Relaxed structures: Zr15C11NO3

A second N atom was put on C sites at different distances from the first, in N-doped Zr5C4O. All runs used one cell of 30 atoms, in which the atoms and the lattice relaxed.

Zr15C11NO3 (Cm), relaxed in r2SCAN:
{"group": "Cm", "cell": {"a": 5.747, "b": 9.955, "c": 13.635, "beta": 98.05}, "sites": [["C", "2a", 0.2, 0.5, 0.1023], ["C", "2a", 0.3002, 0, 0.8988], ["C", "2a", 0.3978, 0.5, 0.6936], ["C", "4b", 0.1015, 0.3333, 0.3048], ["C", "4b", 0.2011, 0.167, 0.1023], ["C", "4b", 0.2995, 0.333, 0.8991], ["C", "4b", 0.3979, 0.1668, 0.6934], ["N", "2a", 0.1034, 0, 0.3103], ["O", "2a", 0.0061, 0.5, 0.4987], ["O", "4b", 0.4964, 0.3302, 0.4987], ["Zr", "2a", 0.0002, 0, 0.0009], ["Zr", "2a", 0.1006, 0.5, 0.8016], ["Zr", "2a", 0.2014, 0, 0.6047], ["Zr", "2a", 0.2939, 0.5, 0.3938], ["Zr", "2a", 0.4034, 0, 0.1987], ["Zr", "4b", 0.1005, 0.1665, 0.8017], ["Zr", "4b", 0.2022, 0.3332, 0.6062], ["Zr", "4b", 0.2999, 0.169, 0.3938], ["Zr", "4b", 0.3976, 0.3314, 0.1986], ["Zr", "4b", 0.5, 0.1667, 0.9997]]}

Zr15C11NO3 (Cm), relaxed in PBEsol:
{"group": "Cm", "cell": {"a": 5.701, "b": 9.873, "c": 13.499, "beta": 98.07}, "sites": [["C", "2a", 0.1018, 0, 0.3058], ["C", "2a", 0.1999, 0.5, 0.1011], ["C", "2a", 0.3, 0, 0.8979], ["C", "4b", 0.102, 0.3333, 0.3059], ["C", "4b", 0.2005, 0.1669, 0.1008], ["C", "4b", 0.299, 0.333, 0.8979], ["C", "4b", 0.3985, 0.1667, 0.6954], ["N", "2a", 0.3974, 0.5, 0.692], ["O", "2a", 0.4941, 0, 0.501], ["O", "4b", 0.0034, 0.1698, 0.501], ["Zr", "2a", 0.0982, 0.5, 0.8006], ["Zr", "2a", 0.2042, 0, 0.6051], ["Zr", "2a", 0.299, 0.5, 0.3965], ["Zr", "2a", 0.3996, 0, 0.199], ["Zr", "2a", 0.4999, 0.5, 0.9993], ["Zr", "4b", 0.1012, 0.1677, 0.8007], ["Zr", "4b", 0.2005, 0.3318, 0.6051], ["Zr", "4b", 0.2982, 0.1667, 0.3951], ["Zr", "4b", 0.3997, 0.3334, 0.1989], ["Zr", "4b", 0.5, 0.1667, 0]]}

Zr15C10N2O3 (Cm), close pair, relaxed in r2SCAN:
{"group": "Cm", "cell": {"a": 5.735, "b": 9.933, "c": 13.613, "beta": 98.04}, "sites": [["C", "2a", 0.0645, 0.5, 0.6929], ["C", "2a", 0.2674, 0.5, 0.3022], ["C", "2a", 0.3687, 0, 0.1036], ["C", "2a", 0.4661, 0.5, 0.8996], ["C", "4b", 0.0645, 0.1666, 0.6932], ["C", "4b", 0.3674, 0.3337, 0.1036], ["C", "4b", 0.4667, 0.1664, 0.8993], ["N", "4b", 0.2691, 0.1667, 0.308], ["O", "2a", 0.1586, 0, 0.4979], ["O", "4b", 0.1698, 0.3364, 0.4979], ["Zr", "2a", 0.0619, 0, 0.1995], ["Zr", "2a", 0.1664, 0.5, 0.999], ["Zr", "2a", 0.2668, 0, 0.8012], ["Zr", "2a", 0.3689, 0.5, 0.6062], ["Zr", "2a", 0.4717, 0, 0.3947], ["Zr", "4b", 0.0689, 0.3357, 0.1994], ["Zr", "4b", 0.1668, 0.1666, 0.0006], ["Zr", "4b", 0.2671, 0.3331, 0.8012], ["Zr", "4b", 0.3679, 0.1667, 0.6038], ["Zr", "4b", 0.4614, 0.3368, 0.3945]]}

Zr15C10N2O3 (Cm), close pair, relaxed in PBEsol:
{"group": "Cm", "cell": {"a": 5.688, "b": 9.851, "c": 13.482, "beta": 98.06}, "sites": [["C", "2a", 0.0656, 0.5, 0.6971], ["C", "2a", 0.2689, 0.5, 0.3063], ["C", "2a", 0.3672, 0, 0.1004], ["C", "2a", 0.4648, 0.5, 0.8967], ["C", "4b", 0.2686, 0.1667, 0.3061], ["C", "4b", 0.3666, 0.3336, 0.1007], ["C", "4b", 0.466, 0.1663, 0.8967], ["N", "4b", 0.0647, 0.1667, 0.6937], ["O", "2a", 0.1735, 0, 0.5017], ["O", "4b", 0.164, 0.3361, 0.5016], ["Zr", "2a", 0.0666, 0, 0.1993], ["Zr", "2a", 0.1667, 0.5, 0.0003], ["Zr", "2a", 0.2691, 0, 0.7998], ["Zr", "2a", 0.3639, 0.5, 0.6044], ["Zr", "2a", 0.4652, 0, 0.3954], ["Zr", "4b", 0.0664, 0.3332, 0.1993], ["Zr", "4b", 0.1665, 0.1667, 0.9994], ["Zr", "4b", 0.2653, 0.3346, 0.7999], ["Zr", "4b", 0.3703, 0.1647, 0.6046], ["Zr", "4b", 0.4658, 0.3332, 0.3972]]}

Zr15C10N2O3 (P-1), far pair, relaxed in r2SCAN:
{"group": "P-1", "cell": {"a": 5.735, "b": 5.737, "c": 13.602, "alpha": 82.0, "beta": 86.07, "gamma": 60.02}, "sites": [["C", "2i", 0.0002, 0.8988, 0.3054], ["C", "2i", 0.0004, 0.299, 0.102], ["C", "2i", 0.3325, 0.0339, 0.898], ["C", "2i", 0.3329, 0.633, 0.1024], ["C", "2i", 0.3341, 0.2313, 0.3051], ["N", "2i", 0.3318, 0.4363, 0.6901], ["O", "1g", 0, 0.5, 0.5], ["O", "2i", 0.3256, 0.8505, 0.5], ["Zr", "1a", 0, 0, 0], ["Zr", "2i", 0.0044, 0.6001, 0.1988], ["Zr", "2i", 0.0046, 0.1995, 0.3946], ["Zr", "2i", 0.3292, 0.5343, 0.3969], ["Zr", "2i", 0.3306, 0.9371, 0.1993], ["Zr", "2i", 0.3316, 0.1289, 0.6057], ["Zr", "2i", 0.333, 0.7364, 0.8008], ["Zr", "2i", 0.3333, 0.3334, 0.999]]}

Zr15C10N2O3 (P-1), far pair, relaxed in PBEsol:
{"group": "P-1", "cell": {"a": 5.687, "b": 5.689, "c": 13.474, "alpha": 81.96, "beta": 86.03, "gamma": 60.02}, "sites": [["C", "2i", 0.0001, 0.8986, 0.3051], ["C", "2i", 0.0004, 0.299, 0.1019], ["C", "2i", 0.3327, 0.0338, 0.8981], ["C", "2i", 0.3328, 0.633, 0.1022], ["C", "2i", 0.3338, 0.2315, 0.3049], ["N", "2i", 0.3325, 0.4357, 0.6922], ["O", "1g", 0, 0.5, 0.5], ["O", "2i", 0.3264, 0.8482, 0.5001], ["Zr", "1a", 0, 0, 0], ["Zr", "2i", 0.0023, 0.5999, 0.1994], ["Zr", "2i", 0.0026, 0.2004, 0.3958], ["Zr", "2i", 0.3304, 0.534, 0.3978], ["Zr", "2i", 0.3321, 0.9351, 0.1998], ["Zr", "2i", 0.3321, 0.1307, 0.6044], ["Zr", "2i", 0.3331, 0.7349, 0.8002], ["Zr", "2i", 0.3333, 0.3333, 0.9994]]}
